Relaxed surfaces of Ti3SnC2 (P63/mmc)

Miller indices refer to the conventional cell with roughly a = 3.1 Å, c = 18.6 Å. A slab's termination, or an adsorbate's site, needn't be the most stable one. Unless it was free, the lattice is the bulk crystal's, which may come from another functional.

A (0001) slab (4 C, 2 Sn and 6 Ti atoms), relaxed in r2SCAN with the first 5 atoms held:
12
Lattice="3.1381 0 0 -1.569 2.7177 0 0 0 31.0275" pbc="T T F"
Ti 1.569 0.906 12
Sn 0 0 14.343
Ti 1.569 0.906 16.685
C 0 1.812 17.732
Ti 0 0 19.01
Ti 0 1.812 7.381
C 1.569 0.906 8.357
Ti 0 0 9.691
C 0 1.812 10.955
C 1.569 0.906 20.298
Ti 0 1.812 21.338
Sn 0 0 23.861

A (10-10) slab (16 C, 8 Sn and 24 Ti atoms), relaxed in r2SCAN with the first 24 atoms held:
48
Lattice="3.1381 0 0 0 18.6698 0 0 0 28.2884" pbc="T T F"
C 1.569 1.278 11.879
C 1.569 8.057 11.879
Ti 1.569 11.66 11.879
Ti 1.569 16.345 11.879
Ti 0 0 12.785
Sn 0 4.667 12.785
Ti 0 9.335 12.785
Sn 0 14.002 12.785
Ti 1.569 2.325 13.691
Ti 1.569 7.01 13.691
C 1.569 10.613 13.691
C 1.569 17.392 13.691
C 0 1.278 14.597
C 0 8.057 14.597
Ti 0 11.66 14.597
Ti 0 16.345 14.597
Ti 1.569 0 15.503
Sn 1.569 4.667 15.503
Ti 1.569 9.335 15.503
Sn 1.569 14.002 15.503
Ti 0 2.325 16.409
Ti 0 7.01 16.409
C 0 10.613 16.409
C 0 17.392 16.409
Sn 0 4.667 7.194
Ti 1.569 2.321 8.426
Ti 1.569 7.013 8.426
C 0 1.226 9.15
C 0 8.109 9.15
Sn 1.569 4.667 9.992
Ti 1.569 0.031 10.208
Ti 1.569 9.304 10.208
Ti 0 2.353 11.004
Ti 0 6.982 11.004
C 0 10.639 10.979
C 0 17.366 10.979
C 1.569 1.304 17.309
C 1.569 8.031 17.309
Ti 1.569 11.688 17.284
Ti 1.569 16.316 17.284
Ti 0 9.366 18.08
Ti 0 18.638 18.08
Sn 0 14.002 18.296
C 1.569 10.561 19.138
C 1.569 17.443 19.138
Ti 0 11.656 19.863
Ti 0 16.348 19.863
Sn 1.569 14.002 21.094

A (20-21) slab (32 C, 16 Sn and 48 Ti atoms), relaxed in r2SCAN with the first 54 atoms held:
96
Lattice="3.1381 0 0 1.569 37.4383 0 0 0 29.2119" pbc="T T F"
C 1.569 0.946 11.621
Ti 1.569 27.734 11.755
C 3.138 17.083 11.888
C 1.569 7.707 12.114
Ti 3.138 20.676 12.149
Sn 1.569 32.389 12.093
Ti 1.569 11.3 12.375
Ti 1.569 37.044 12.432
Ti 3.138 25.349 12.489
Ti 1.569 15.973 12.715
Sn 3.138 4.261 12.771
C 3.138 28.943 12.751
C 1.569 19.567 12.977
Ti 3.138 8.916 13.11
C 3.138 35.703 13.243
Sn 3.138 13.571 13.449
Ti 1.569 1.859 13.504
C 1.569 26.327 13.469
Ti 1.569 29.921 13.73
Ti 1.569 6.531 13.845
Ti 3.138 18.226 13.787
C 1.569 10.125 14.106
Sn 3.138 22.881 14.126
Ti 1.569 34.593 14.07
C 3.138 0.749 14.332
Ti 3.138 27.536 14.465
C 1.569 16.885 14.598
C 3.138 7.509 14.824
Sn 3.138 32.191 14.804
Ti 1.569 20.479 14.86
Ti 3.138 11.103 15.086
Ti 3.138 36.847 15.143
Ti 1.569 25.152 15.2
Ti 3.138 15.775 15.426
Sn 1.569 4.063 15.482
C 1.569 28.745 15.461
C 3.138 19.369 15.687
Ti 1.569 8.718 15.82
C 1.569 35.506 15.953
Ti 3.138 1.661 16.215
Sn 1.569 13.374 16.159
C 3.138 26.13 16.179
Ti 3.138 29.724 16.441
Ti 1.569 18.029 16.498
Ti 3.138 6.334 16.555
C 3.138 9.928 16.817
Sn 1.569 22.684 16.837
Ti 3.138 34.396 16.781
C 1.569 0.551 17.042
Ti 1.569 27.339 17.176
C 3.138 16.688 17.309
C 1.569 7.312 17.535
Sn 1.569 31.994 17.514
Ti 3.138 20.282 17.57
Sn 3.138 4.673 7.193
Ti 1.569 2.248 8.25
Sn 3.138 23.268 8.539
Ti 1.569 6.92 8.593
C 3.138 1.105 8.892
C 3.138 7.958 9.396
Ti 1.569 20.852 9.592
Ti 1.569 25.515 9.911
Ti 3.138 37.272 9.862
Sn 1.569 4.467 9.988
C 3.138 19.706 10.231
Ti 1.569 9.072 10.538
C 1.569 35.892 10.53
C 3.138 26.592 10.686
Ti 3.138 2.086 10.828
Ti 3.138 6.699 11.162
Ti 1.569 18.439 11.213
Sn 1.569 23.081 11.34
C 3.138 10.347 11.403
Ti 3.138 34.819 11.367
Ti 1.569 36.636 17.713
Ti 1.569 10.941 17.766
Ti 3.138 24.969 17.911
Ti 1.569 15.553 18.104
C 3.138 28.556 18.148
Ti 3.138 8.57 18.394
C 1.569 19.198 18.395
C 3.138 35.361 18.699
Sn 3.138 13.174 18.942
C 1.569 25.915 18.878
Ti 3.138 17.811 19.065
Ti 1.569 29.585 19.115
Ti 1.569 34.226 19.335
C 1.569 9.689 19.538
Ti 3.138 27.181 19.712
C 1.569 16.542 20.034
Ti 3.138 10.726 20.339
Sn 3.138 31.951 20.6
Ti 3.138 15.398 20.678
C 1.569 28.296 20.866
Ti 3.138 29.325 21.569
Sn 1.569 12.973 21.738

A (0001) slab (16 C, 8 Sn and 24 Ti atoms), relaxed in r2SCAN:
48
Lattice="3.1381 0 0 0 10.8707 0 0 0 33.3698" pbc="T T F"
Sn 1.569 7.998 7.226
Sn 0 10.853 7.291
Ti 1.569 0.882 9.691
Ti 0 3.599 9.695
Ti 1.569 6.408 9.7
Ti 0 9.06 9.701
C 1.569 4.53 10.642
C 0 1.824 10.707
C 0 7.252 10.737
C 1.569 9.98 10.734
Ti 0 0.008 12.021
Ti 1.569 2.713 12.009
Ti 0 5.45 12.005
Ti 1.569 8.17 12.028
C 1.569 0.917 13.291
C 0 3.634 13.274
C 1.569 6.346 13.282
C 0 9.068 13.299
Ti 0 1.825 14.333
Ti 1.569 4.533 14.322
Ti 0 7.251 14.332
Ti 1.569 9.979 14.34
Sn 0 0.008 16.691
Sn 1.569 2.726 16.684
Sn 0 5.443 16.678
Sn 1.569 8.161 16.686
Ti 0 1.815 19.038
Ti 1.569 4.544 19.03
Ti 0 7.26 19.037
Ti 1.569 9.968 19.048
C 1.569 0.91 20.087
C 0 3.633 20.071
C 1.569 6.352 20.079
C 0 9.069 20.096
Ti 1.569 2.735 21.341
Ti 0 5.444 21.349
Ti 0 0.014 21.364
Ti 1.569 8.149 21.361
C 0 1.816 22.633
C 1.569 4.545 22.635
C 0 7.259 22.663
C 1.569 9.965 22.728
Ti 1.569 0.973 23.67
Ti 0 3.624 23.668
Ti 1.569 6.317 23.679
Ti 0 9.035 23.675
Sn 1.569 2.562 26.144
Sn 0 5.418 26.078

A (10-12) slab (16 C, 8 Sn and 24 Ti atoms), relaxed in r2SCAN:
48
Lattice="3.1381 0 0 0 19.4449 0 0 0 27.307" pbc="T T F"
Ti 1.569 6.285 7.608
Sn 1.569 3.57 8.032
C 0 7.108 8.53
Ti 0 1.19 8.888
C 1.569 19.412 9.308
Ti 1.569 7.968 9.876
Ti 0 5.538 10.027
Ti 0 17.975 9.963
C 1.569 16.497 10.268
Sn 1.569 12.691 10.695
Ti 0 15.254 10.804
C 0 9.042 10.885
Sn 0 2.944 11.112
C 1.569 6.334 11.184
Ti 1.569 0.504 11.409
Ti 1.569 9.883 11.929
C 0 18.666 11.938
Ti 0 7.359 12.377
Ti 1.569 17.188 12.409
Ti 1.569 4.878 12.689
C 0 15.7 12.828
Ti 1.569 14.434 13.343
Sn 0 11.959 13.386
C 1.569 8.44 13.509
C 0 5.688 13.798
Sn 1.569 2.169 13.921
Ti 0 19.138 13.964
C 1.569 17.872 14.479
Ti 0 9.249 14.618
Ti 1.569 6.769 14.93
Ti 0 16.384 14.898
Ti 0 4.244 15.378
C 1.569 14.906 15.369
Ti 0 13.624 15.898
C 0 7.793 16.123
Sn 1.569 11.184 16.195
C 1.569 5.086 16.422
Ti 1.569 18.318 16.503
Sn 0 1.437 16.612
C 0 17.075 17.039
Ti 1.569 8.59 17.28
Ti 1.569 15.597 17.344
Ti 0 6.159 17.431
C 0 14.16 17.999
Ti 1.569 12.938 18.419
C 1.569 7.019 18.777
Sn 0 10.557 19.275
Ti 0 7.842 19.699
